Relaxed structures: SrTi on amorphous HfSiO4

The learned potential PET-MAD made the oxide and the electrode by melting and quenching. DFT then relaxed the atoms toward forces of 0.1 eV/Å.

A periodic stack of oxide and electrode (Hf19O76Si19Sr17Ti16), relaxed in r2SCAN:
147
Lattice="10.5 0 0 0 10.5 0 0 0 24.9155" pbc="T T T"
O 4.359 0.015 0.079
O 5.712 6.974 0.19
O 9.219 8.405 0.228
O 6.505 1.355 0.251
Hf 6.063 3.358 0.313
O 9.507 0.679 0.392
O 2.163 8.646 0.724
O 6.593 9.358 0.742
O 4.459 4.668 0.928
Si 5.686 0.185 1.024
O 2.422 6.274 1.143
Hf 2.618 0.465 1.182
O 9.419 6.221 1.33
Si 6.037 7.962 1.419
O 3.127 2.268 1.508
O 0.668 4.119 1.528
Si 9.698 0.825 1.985
Hf 2.57 4.193 2.14
Hf 9.353 4.174 2.082
O 6.818 4.059 2.169
O 7.255 7.48 2.317
O 4.692 8.217 2.252
O 0.796 0.628 2.361
O 9.137 2.238 2.468
Hf 9.062 8.062 2.477
O 5.364 0.42 2.559
Hf 2.728 7.569 2.647
O 9.002 10.027 2.684
O 2.875 9.848 2.956
O 0.754 8.034 3.422
Si 5.934 4.383 3.517
O 4.509 3.579 3.58
O 5.683 5.985 3.678
O 1.776 3.325 3.752
O 9.447 4.886 3.934
Hf 4.638 9.864 4.152
Hf 1.41 10.43 4.321
O 8.98 7.981 4.542
O 3.714 7.665 4.581
O 6.066 8.487 4.747
Si 5.255 7.08 4.791
O 6.552 3.817 4.923
Si 0.037 7.872 4.931
O 5.666 0.749 5.24
O 0.8 1.478 5.346
Si 1.534 2.916 5.258
Hf 4.92 2.573 5.437
O 3.099 10.472 5.362
Si 9.869 5.04 5.479
O 0.277 6.463 5.699
O 0.648 9.129 5.732
O 2.972 3.022 6.039
O 0.542 4.018 5.981
Sr 2.738 5.709 6.226
O 5.339 6.284 6.218
Sr 7.517 9.774 6.165
O 8.666 5.137 6.538
Hf 6.663 4.896 7.097
O 5.504 3.221 7.197
Sr 2.44 9.731 7.651
Ti 5.308 7.379 8.167
Sr 9.371 6.639 8.533
Sr 4.457 3.072 9.382
Ti 6.289 6.351 9.596
Sr 2.905 6.64 10.379
Sr 6.703 9.758 10.626
Sr 7.783 3.779 11.12
Sr 2.785 10.278 12.09
Sr 9.89 7.5 12.521
Sr 0.251 2.558 12.928
Ti 5.45 1.941 13.307
Sr 6.348 6.547 13.496
Ti 7.842 0.709 13.669
Sr 3.052 4.707 13.863
Ti 5.525 9.949 14.142
Ti 7.184 3.371 14.682
Ti 10.392 10.064 14.838
Ti 3.62 1.401 15
Ti 9.117 4.865 15.283
Ti 7.963 9.113 15.268
Ti 9.162 1.933 15.703
Ti 9.761 7.534 15.845
Ti 6.319 1.212 16.003
Ti 1.283 1.501 16.035
Sr 2.896 8.707 15.995
Ti 4.989 3.562 16.489
Si 3.493 1.665 17.403
Ti 7.542 3.284 17.419
Sr 1.434 4.469 17.358
Sr 6.693 6.564 17.449
O 1.796 1.744 18.067
O 3.808 3.306 18.123
Sr 9.559 10.239 18.28
O 3.436 8.694 18.46
O 4.23 0.944 18.871
O 1.971 6.335 19.154
Si 3.278 7.3 19.227
O 4.703 6.499 19.273
Hf 5.306 2.733 19.431
O 7.37 2.943 19.386
O 9.998 1.733 19.926
O 1.208 4.035 19.954
Hf 1.466 2.01 20.05
Hf 3.975 9.923 20.094
O 7.072 5.969 20.339
Si 1.352 5.525 20.477
O 5.807 9.155 20.498
O 1.931 10.448 20.479
O 8.123 10.427 20.451
Si 5.505 5.945 20.601
Hf 8.247 1.933 20.817
O 5.089 4.393 20.767
O 3.116 7.964 20.761
O 3.355 2.535 20.971
O 10.481 6.163 20.981
Si 7.255 9.292 21.21
O 6.038 1.588 21.266
O 8.178 8.009 21.474
Hf 8.635 6.075 21.633
O 2.539 5.656 21.65
O 4.914 6.737 21.914
O 8.585 3.869 22.05
O 1.056 1.709 22.122
Si 3.305 7.075 22.199
O 3.855 10.344 22.183
Hf 3.909 3.728 22.384
Hf 1.706 10.205 22.474
O 10.342 9.688 22.827
O 6.989 9.833 22.803
Hf 5.429 0.716 22.96
O 8.433 1.561 22.974
O 2.386 8.178 23.082
Si 8.834 3.08 23.477
Si 1.248 2.407 23.579
O 4.842 2.476 23.648
O 2.341 3.564 23.579
O 8.693 6.236 23.6
O 5.564 4.794 23.661
O 3.439 6.377 23.887
Hf 8.811 10.053 23.911
O 10.356 3.089 23.997
O 0.647 6.756 24.238
O 1.717 0.965 24.282
Si 4.768 5.765 24.68
Si 9.623 6.848 24.745
Si 2.106 7.297 24.707
O 8.005 3.651 24.756

A periodic stack of oxide and electrode (Hf19O76Si19Sr17Ti16), relaxed in r2SCAN:
147
Lattice="10.5 0 0 0 10.5 0 0 0 25.7561" pbc="T T T"
O 9.116 3.647 0.01
O 10.277 8.499 0.12
Hf 1.639 9.085 0.118
O 1.616 3.205 0.334
O 3.706 9.749 0.252
Si 8.724 8.652 0.455
O 8.231 10.214 0.533
O 5.62 7.832 0.619
Hf 7.392 4.082 0.779
O 1.339 0.315 0.9
O 4.074 1.662 0.976
Hf 10.465 4.515 1.086
O 7.085 2.039 1.472
O 2.602 7.73 1.485
Si 7.466 0.46 1.725
Hf 1.962 1.904 1.796
O 8.407 7.955 1.87
Hf 4.604 8.766 1.941
O 8.637 5.103 2.039
O 5.966 10.418 2.194
O 0.429 6.272 2.299
O 0.285 2.969 2.487
O 5.849 4.122 2.488
Hf 5.233 2.193 2.65
Si 1.595 7.313 2.707
O 8.528 0.391 2.994
O 0.886 8.749 3.131
O 3.286 2.605 3.178
Hf 9.028 6.763 3.322
O 4.83 7.359 3.377
O 3.364 9.615 3.43
O 1.3 0.825 3.679
Si 1.823 9.822 3.985
Hf 5.589 5.45 4.109
O 2.285 6.773 4.055
Hf 10.293 2.235 4.308
O 7.374 6.389 4.265
Si 8.566 10.11 4.434
O 5.333 1.919 4.572
O 8.517 3.046 4.625
O 8.886 8.526 4.554
O 3.747 4.764 4.785
O 10.115 5.832 5.034
O 7.023 10.054 4.978
O 1.245 3.257 5.215
Hf 3.751 7.961 5.156
O 9.58 0.53 5.315
Hf 3.316 2.83 5.302
O 2.058 9.353 5.508
O 6.287 4.269 5.654
Hf 1.794 5.439 5.71
O 5.365 6.808 5.74
Si 7.624 3.409 5.94
Hf 6.987 8.065 5.891
Hf 5.744 0.657 6.241
O 4.954 9.246 6.261
Si 9.481 5.684 6.559
O 2.835 6.87 6.616
O 3.885 1.47 6.665
O 7.219 2.068 6.789
O 8.663 4.305 6.849
O 8.496 6.944 6.914
O 0.408 5.549 7.381
Sr 4.83 5.48 7.642
Sr 2.833 10.064 7.707
Sr 8.973 0.474 7.858
Ti 6.171 9.074 8.501
Ti 7.753 7.7 8.693
Sr 1.5 3.401 9.001
Sr 0.868 7.048 9.334
Sr 5.813 1.863 9.7
Sr 4.513 6.835 11.224
Sr 8.267 5.232 11.275
Sr 2.282 10.494 11.613
Sr 8.325 9.677 11.678
Ti 4.05 3.522 11.928
Ti 1.63 4.66 12.292
Ti 10.403 2.726 12.382
Ti 7.669 2.235 12.733
Ti 5.08 1.36 13.446
Ti 2.423 2.451 13.755
Ti 5.979 3.895 13.946
Sr 0.533 7.348 13.869
Ti 3.369 4.919 14.316
Ti 9.849 1.449 14.431
Ti 8.679 3.873 14.414
Sr 5.407 8.291 14.636
Ti 0.738 3.975 14.852
Ti 7.095 1.754 15.235
Ti 4.526 2.487 15.897
Sr 2.321 10.432 16.044
Ti 2.649 3.234 16.597
Sr 8.722 8.838 16.938
Sr 6.317 4.876 17.273
Sr 2.25 6.51 17.429
Sr 9.764 2.401 17.708
O 2.689 3.786 18.743
Hf 4.37 2.279 18.798
O 0.24 4.904 18.754
O 7.612 9.527 19.027
O 8.297 4.082 19.12
O 8.524 6.751 19.096
O 5.393 0.642 19.443
Si 9.296 5.361 19.435
O 5.828 3.525 19.564
Si 1.546 4.391 19.702
Si 6.89 0.265 19.84
O 7.797 1.647 19.861
Si 7.29 3.19 20.139
O 2.062 5.803 20.33
Hf 7.598 8.03 20.495
O 0.976 3.336 20.767
O 9.629 5.321 20.986
O 5.947 7.194 21.149
O 1.862 8.292 21.159
O 7.053 9.957 21.326
O 7.633 3.625 21.647
Si 2.034 6.772 21.657
O 3.33 3.181 21.89
O 8.925 7.648 21.88
O 1.556 1.144 21.992
Si 1.777 2.732 22.071
O 5.715 1.784 22.263
Si 9.618 6.237 22.312
O 3.525 6.571 22.335
O 4.274 9.688 22.315
Hf 2.356 9.868 22.26
Si 5.149 6.605 22.446
O 5.748 5.064 22.639
O 0.731 6.397 22.611
Hf 5.86 0.047 22.934
Si 7.28 4.398 23.038
O 8.527 5.444 23.279
Hf 4.632 3.117 23.387
O 1.214 3.421 23.434
O 5.647 7.411 23.765
O 1.823 9.22 23.954
O 3.741 1.429 24.174
O 6.718 3.442 24.22
O 3.459 4.306 24.523
Si 1.874 4.154 24.75
O 5.848 0.284 24.941
O 7.854 7.993 24.996
Si 6.457 7.185 25.184
O 0.977 5.386 25.3
Si 4.354 0.645 25.466
O 6.706 5.655 25.566
